Relaxed structures: Fm-3m CaO(100) on Pm-3m Ca3PN(110)

8 cells of CaO(100) on 3 of Ca3PN(110), with [011] along [1-10]; the film is strained by +4.0% and −2.0% in the plane and −0.3% along its normal. The learned potential PET-MAD placed the film on the substrate, for up to three pairs of terminations. DFT then relaxed up to 6 Å on each side of the interface, with the rest of the substrate held and the rest of the film rigid, and the same atoms of each slab alone.

The interface (127 Ca, 21 N, 64 O and 21 P atoms), relaxed in r2SCAN+rVV10:
233
Lattice="0 6.6432 0 -14.0923 0 0 0 0 56" pbc="T T F"
Ca -11.749 5.434 7.497
Ca -7.052 5.434 7.497
Ca -2.354 5.434 7.497
Ca -9.398 3.083 8.532
Ca -4.7 3.083 8.532
Ca -0.003 3.083 8.532
N -11.748 3.471 8.558
N -7.05 3.471 8.558
N -2.353 3.471 8.558
P -9.402 6.525 8.843
P -4.705 6.525 8.843
P -0.007 6.525 8.843
Ca -11.744 1.42 10.02
Ca -7.047 1.42 10.02
Ca -2.349 1.42 10.02
Ca -11.744 4.696 10.524
Ca -7.047 4.696 10.524
Ca -2.349 4.696 10.524
Ca -9.395 0.044 11.924
Ca -4.698 0.044 11.924
Ca 0 0.044 11.924
N -11.746 6.624 11.913
N -7.048 6.624 11.913
N -2.351 6.624 11.913
P -9.402 3.273 11.987
P -4.704 3.273 11.987
P -0.007 3.273 11.987
Ca -11.744 1.661 13.568
Ca -7.046 1.661 13.568
Ca -2.349 1.661 13.568
Ca -11.744 4.982 13.568
Ca -7.046 4.982 13.568
Ca -2.349 4.982 13.568
P -9.395 0 15.228
P -4.697 0 15.228
P 0 0 15.228
N -11.744 3.322 15.228
Ca -9.395 3.322 15.228
N -7.046 3.322 15.228
Ca -4.697 3.322 15.228
N -2.349 3.322 15.228
Ca 0 3.322 15.228
Ca -11.744 1.661 16.889
Ca -7.046 1.661 16.889
Ca -2.349 1.661 16.889
Ca -11.744 4.982 16.889
Ca -7.046 4.982 16.889
Ca -2.349 4.982 16.889
N -11.744 0 18.55
Ca -9.395 0 18.55
N -7.046 0 18.55
Ca -4.697 0 18.55
N -2.349 0 18.55
Ca 0 0 18.55
P -9.395 3.322 18.55
P -4.697 3.322 18.55
P 0 3.322 18.55
Ca -11.744 1.661 20.211
Ca -7.046 1.661 20.211
Ca -2.349 1.661 20.211
Ca -11.744 4.982 20.211
Ca -7.046 4.982 20.211
Ca -2.349 4.982 20.211
P -9.395 0 21.872
P -4.697 0 21.872
P 0 0 21.872
N -11.744 3.322 21.872
Ca -9.395 3.322 21.872
N -7.046 3.322 21.872
Ca -4.697 3.322 21.872
N -2.349 3.322 21.872
Ca 0 3.322 21.872
Ca -11.744 1.661 23.532
Ca -7.046 1.661 23.532
Ca -2.349 1.661 23.532
Ca -11.744 4.982 23.532
Ca -7.046 4.982 23.532
Ca -2.349 4.982 23.532
P -0.002 3.249 25.012
Ca 0 0.17 25.068
P -9.434 3.277 25.182
P -4.654 3.275 25.183
N -11.782 6.603 25.234
N -7.046 6.608 25.202
N -2.311 6.604 25.233
Ca -9.43 6.63 25.279
Ca -4.662 6.638 25.275
Ca -7.038 4.677 26.538
Ca -12.092 4.701 26.644
Ca -2.01 4.701 26.643
Ca -7.047 1.42 27.068
Ca -11.847 1.451 27.08
Ca -2.244 1.452 27.078
P -9.349 0.039 28.32
P -4.745 0.037 28.316
Ca -9.438 3.11 28.328
Ca -4.653 3.102 28.337
P -0.001 6.62 28.299
N -7.045 3.469 28.509
N -11.808 3.465 28.655
N -2.286 3.465 28.658
Ca -0.002 2.838 29.124
Ca -11.544 5.506 29.546
Ca -7.047 5.481 29.494
Ca -2.55 5.506 29.547
Ca -8.895 0.48 31.761
Ca -5.209 0.48 31.763
O -10.706 5.424 31.796
O -7.051 5.382 31.792
O -3.397 5.425 31.796
Ca -12.416 0.491 31.948
Ca -1.69 0.492 31.95
O -0.006 2.146 31.854
Ca -12.302 3.683 31.918
Ca -8.788 3.666 31.895
Ca -5.317 3.666 31.896
Ca -1.801 3.683 31.917
O -10.559 2.082 32.022
O -7.052 2.058 32.008
O -3.546 2.082 32.022
O -0.007 5.394 31.959
O -12.361 0.435 34.244
O -8.83 0.391 34.223
O -5.274 0.391 34.223
O -1.745 0.435 34.244
Ca -7.053 2.048 34.247
O -8.814 3.762 34.218
O -5.29 3.761 34.218
Ca -10.574 5.409 34.22
Ca -7.053 5.421 34.201
Ca -3.53 5.409 34.22
Ca -10.555 2.074 34.276
Ca -3.55 2.074 34.276
Ca -0.006 2.106 34.285
O -12.333 3.736 34.258
O -1.772 3.735 34.258
Ca -0.006 5.389 34.252
Ca -12.337 0.419 36.621
Ca -8.814 0.419 36.621
Ca -5.291 0.419 36.621
Ca -1.768 0.419 36.621
O -10.576 2.08 36.621
O -7.053 2.08 36.621
O -3.53 2.08 36.621
O -0.006 2.08 36.621
Ca -12.337 3.741 36.621
Ca -8.814 3.741 36.621
Ca -5.291 3.741 36.621
Ca -1.768 3.741 36.621
O -10.576 5.402 36.621
O -7.053 5.402 36.621
O -3.53 5.402 36.621
O -0.006 5.402 36.621
O -12.337 0.419 39.01
O -8.814 0.419 39.01
O -5.291 0.419 39.01
O -1.768 0.419 39.01
Ca -10.576 2.08 39.01
Ca -7.053 2.08 39.01
Ca -3.53 2.08 39.01
Ca -0.006 2.08 39.01
O -12.337 3.741 39.01
O -8.814 3.741 39.01
O -5.291 3.741 39.01
O -1.768 3.741 39.01
Ca -10.576 5.402 39.01
Ca -7.053 5.402 39.01
Ca -3.53 5.402 39.01
Ca -0.006 5.402 39.01
Ca -12.337 0.419 41.399
Ca -8.814 0.419 41.399
Ca -5.291 0.419 41.399
Ca -1.768 0.419 41.399
O -10.576 2.08 41.399
O -7.053 2.08 41.399
O -3.53 2.08 41.399
O -0.006 2.08 41.399
Ca -12.337 3.741 41.399
Ca -8.814 3.741 41.399
Ca -5.291 3.741 41.399
Ca -1.768 3.741 41.399
O -10.576 5.402 41.399
O -7.053 5.402 41.399
O -3.53 5.402 41.399
O -0.006 5.402 41.399
O -12.337 0.419 43.788
O -8.814 0.419 43.788
O -5.291 0.419 43.788
O -1.768 0.419 43.788
Ca -10.576 2.08 43.788
Ca -7.053 2.08 43.788
Ca -3.53 2.08 43.788
Ca -0.006 2.08 43.788
O -12.337 3.741 43.788
O -8.814 3.741 43.788
O -5.291 3.741 43.788
O -1.768 3.741 43.788
Ca -10.576 5.402 43.788
Ca -7.053 5.402 43.788
Ca -3.53 5.402 43.788
Ca -0.006 5.402 43.788
Ca -12.336 0.419 46.167
Ca -8.813 0.419 46.167
Ca -5.29 0.419 46.167
Ca -1.767 0.419 46.167
O -10.577 2.08 46.158
O -7.054 2.08 46.158
O -3.531 2.08 46.158
O -0.008 2.08 46.158
Ca -12.336 3.74 46.167
Ca -8.813 3.74 46.167
Ca -5.29 3.74 46.167
Ca -1.767 3.74 46.167
O -10.577 5.402 46.158
O -7.054 5.402 46.158
O -3.531 5.402 46.158
O -0.008 5.402 46.158
O -12.338 0.417 48.487
O -8.815 0.417 48.487
O -5.292 0.417 48.487
O -1.769 0.417 48.487
Ca -10.575 2.077 48.516
Ca -7.052 2.077 48.516
Ca -3.529 2.077 48.516
Ca -0.006 2.077 48.516
O -12.338 3.738 48.487
O -8.815 3.738 48.487
O -5.292 3.738 48.487
O -1.769 3.738 48.487
Ca -10.575 5.399 48.516
Ca -7.052 5.399 48.516
Ca -3.529 5.399 48.516
Ca -0.006 5.399 48.516

The strained slab of Fm-3m CaO(100) alone (64 Ca and 64 O atoms), relaxed in r2SCAN+rVV10:
128
Lattice="0 6.6432 0 -14.0923 0 0 0 0 30.24" pbc="T T F"
Ca -12.335 0.4 6.819
Ca -8.811 0.4 6.819
Ca -5.288 0.4 6.819
Ca -1.765 0.4 6.819
O -10.573 2.061 6.838
O -7.05 2.061 6.838
O -3.527 2.061 6.838
O -0.004 2.061 6.838
Ca -12.335 3.722 6.819
Ca -8.811 3.722 6.819
Ca -5.288 3.722 6.819
Ca -1.765 3.722 6.819
O -10.573 5.382 6.838
O -7.05 5.382 6.838
O -3.527 5.382 6.838
O -0.004 5.382 6.838
O -12.335 0.401 9.153
O -8.812 0.401 9.153
O -5.289 0.401 9.153
O -1.766 0.401 9.153
Ca -10.573 2.061 9.163
Ca -7.05 2.061 9.163
Ca -3.527 2.061 9.163
Ca -0.004 2.061 9.163
O -12.335 3.722 9.153
O -8.812 3.722 9.153
O -5.289 3.722 9.153
O -1.766 3.722 9.153
Ca -10.573 5.383 9.163
Ca -7.05 5.383 9.163
Ca -3.527 5.383 9.163
Ca -0.004 5.383 9.163
Ca -12.335 0.401 11.537
Ca -8.811 0.401 11.537
Ca -5.288 0.401 11.537
Ca -1.765 0.401 11.537
O -10.573 2.062 11.537
O -7.05 2.062 11.537
O -3.527 2.062 11.537
O -0.004 2.062 11.537
Ca -12.335 3.723 11.537
Ca -8.811 3.723 11.537
Ca -5.288 3.723 11.537
Ca -1.765 3.723 11.537
O -10.573 5.384 11.537
O -7.05 5.384 11.537
O -3.527 5.384 11.537
O -0.004 5.384 11.537
O -12.335 0.401 13.926
O -8.811 0.401 13.926
O -5.288 0.401 13.926
O -1.765 0.401 13.926
Ca -10.573 2.062 13.926
Ca -7.05 2.062 13.926
Ca -3.527 2.062 13.926
Ca -0.004 2.062 13.926
O -12.335 3.723 13.926
O -8.811 3.723 13.926
O -5.288 3.723 13.926
O -1.765 3.723 13.926
Ca -10.573 5.384 13.926
Ca -7.05 5.384 13.926
Ca -3.527 5.384 13.926
Ca -0.004 5.384 13.926
Ca -12.335 0.401 16.315
Ca -8.811 0.401 16.315
Ca -5.288 0.401 16.315
Ca -1.765 0.401 16.315
O -10.573 2.062 16.315
O -7.05 2.062 16.315
O -3.527 2.062 16.315
O -0.004 2.062 16.315
Ca -12.335 3.723 16.315
Ca -8.811 3.723 16.315
Ca -5.288 3.723 16.315
Ca -1.765 3.723 16.315
O -10.573 5.384 16.315
O -7.05 5.384 16.315
O -3.527 5.384 16.315
O -0.004 5.384 16.315
O -12.335 0.401 18.704
O -8.811 0.401 18.704
O -5.288 0.401 18.704
O -1.765 0.401 18.704
Ca -10.573 2.062 18.704
Ca -7.05 2.062 18.704
Ca -3.527 2.062 18.704
Ca -0.004 2.062 18.704
O -12.335 3.723 18.704
O -8.811 3.723 18.704
O -5.288 3.723 18.704
O -1.765 3.723 18.704
Ca -10.573 5.384 18.704
Ca -7.05 5.384 18.704
Ca -3.527 5.384 18.704
Ca -0.004 5.384 18.704
Ca -12.334 0.401 21.083
Ca -8.811 0.401 21.083
Ca -5.288 0.401 21.083
Ca -1.765 0.401 21.083
O -10.575 2.062 21.075
O -7.052 2.062 21.075
O -3.528 2.062 21.075
O -0.005 2.062 21.075
Ca -12.334 3.722 21.083
Ca -8.811 3.722 21.083
Ca -5.288 3.722 21.083
Ca -1.765 3.722 21.083
O -10.575 5.384 21.075
O -7.052 5.384 21.075
O -3.528 5.384 21.075
O -0.005 5.384 21.075
O -12.335 0.399 23.403
O -8.812 0.399 23.403
O -5.289 0.399 23.403
O -1.766 0.399 23.403
Ca -10.572 2.059 23.432
Ca -7.049 2.059 23.432
Ca -3.526 2.059 23.432
Ca -0.003 2.059 23.432
O -12.335 3.72 23.403
O -8.812 3.72 23.403
O -5.289 3.72 23.403
O -1.766 3.72 23.403
Ca -10.572 5.381 23.432
Ca -7.049 5.381 23.432
Ca -3.526 5.381 23.432
Ca -0.003 5.381 23.432
